Relaxed structures from a DFT study of the aqueous oxidation of the Si-Si bond of Si(SiH3)2(OH)-SiH3 (a cluster model of silicon) by HO2⁻; no further explicit waters, multistep oxidation

They can include metastable forms and fragments. Learned potentials proposed many of the starting structures.

The reactants' complex (11 H, 3 O and 4 Si atoms, charge -1, singlet), relaxed in B3LYP-D4 in a continuum of water:
18
pbc="F F F"
O -1.662 0.683 0.284
Si -0.456 -0.311 -0.113
Si 1.32 -0.308 1.448
Si -1.115 -2.569 -0.316
Si 0.577 0.223 -2.172
O -1.158 3.121 0.573
O -0.487 3.156 1.853
H 0.452 3.064 1.612
H 2.39 -1.276 1.068
H 1.962 1.036 1.55
H 0.866 -0.671 2.822
H -2.16 -2.757 -1.364
H -1.676 -3.11 0.956
H 0.044 -3.43 -0.689
H -0.374 0.152 -3.32
H 1.139 1.605 -2.167
H 1.703 -0.707 -2.477
H -1.37 2.098 0.452

The products' complex (11 H, 3 O and 4 Si atoms, charge -1, singlet), relaxed in B3LYP-D4 in a continuum of water:
18
pbc="F F F"
O -1.248 0.577 1.232
Si -0.642 0.267 -0.206
Si -2.292 0.109 -1.891
Si 0.993 1.862 -0.843
Si 1.291 -2.1 0.479
O 0.146 -1.215 -0.295
O 0.453 0.533 3.235
H -0.206 0.539 2.47
H -3.055 1.383 -2.034
H -1.713 -0.198 -3.231
H -3.288 -0.963 -1.591
H 0.405 3.228 -0.964
H 1.627 1.553 -2.159
H 2.099 1.959 0.155
H 2.528 -1.301 0.672
H 0.804 -2.554 1.806
H 1.602 -3.287 -0.354
H 0.495 -0.392 3.517

An intermediate (11 H, 3 O and 4 Si atoms, charge -1, singlet), relaxed in B3LYP-D4 in a continuum of water:
18
pbc="F F F"
O 0.203 -0.125 -2.005
Si 0.029 0.348 -0.39
Si -1.521 2.116 -0.333
Si 2.071 1.244 0.374
Si -0.635 -1.385 1.045
O -1.104 -2.54 -0.422
O 0.02 -2.809 -1.318
H 0.256 -1.104 -2.047
H -1.683 2.606 1.063
H -1.097 3.276 -1.167
H -2.861 1.687 -0.824
H 2.647 2.215 -0.601
H 1.901 1.965 1.666
H 3.097 0.183 0.587
H -0.394 -0.448 2.277
H 0.451 -2.349 1.433
H -2.069 -1.665 1.4
H 0.69 -3.215 -0.736

An intermediate (11 H, 3 O and 4 Si atoms, charge -1, singlet), relaxed in B3LYP-D4 in a continuum of water:
18
pbc="F F F"
O -1.687 -0.945 -0.822
Si -0.29 -0.093 -0.329
Si -0.51 1.322 1.543
Si 0.326 -2.045 1.039
Si 1.901 -0.05 -1.265
O -0.571 1.206 -1.608
O -1.983 1.608 -1.807
H -2.267 -0.385 -1.368
H 0.824 1.554 2.172
H -1.075 2.675 1.243
H -1.373 0.743 2.617
H -0.799 -2.638 1.837
H 0.884 -3.213 0.275
H 1.384 -1.749 2.061
H 2.421 1.199 -1.898
H 2.012 -1.114 -2.309
H 2.89 -0.42 -0.208
H -2.086 2.342 -1.174
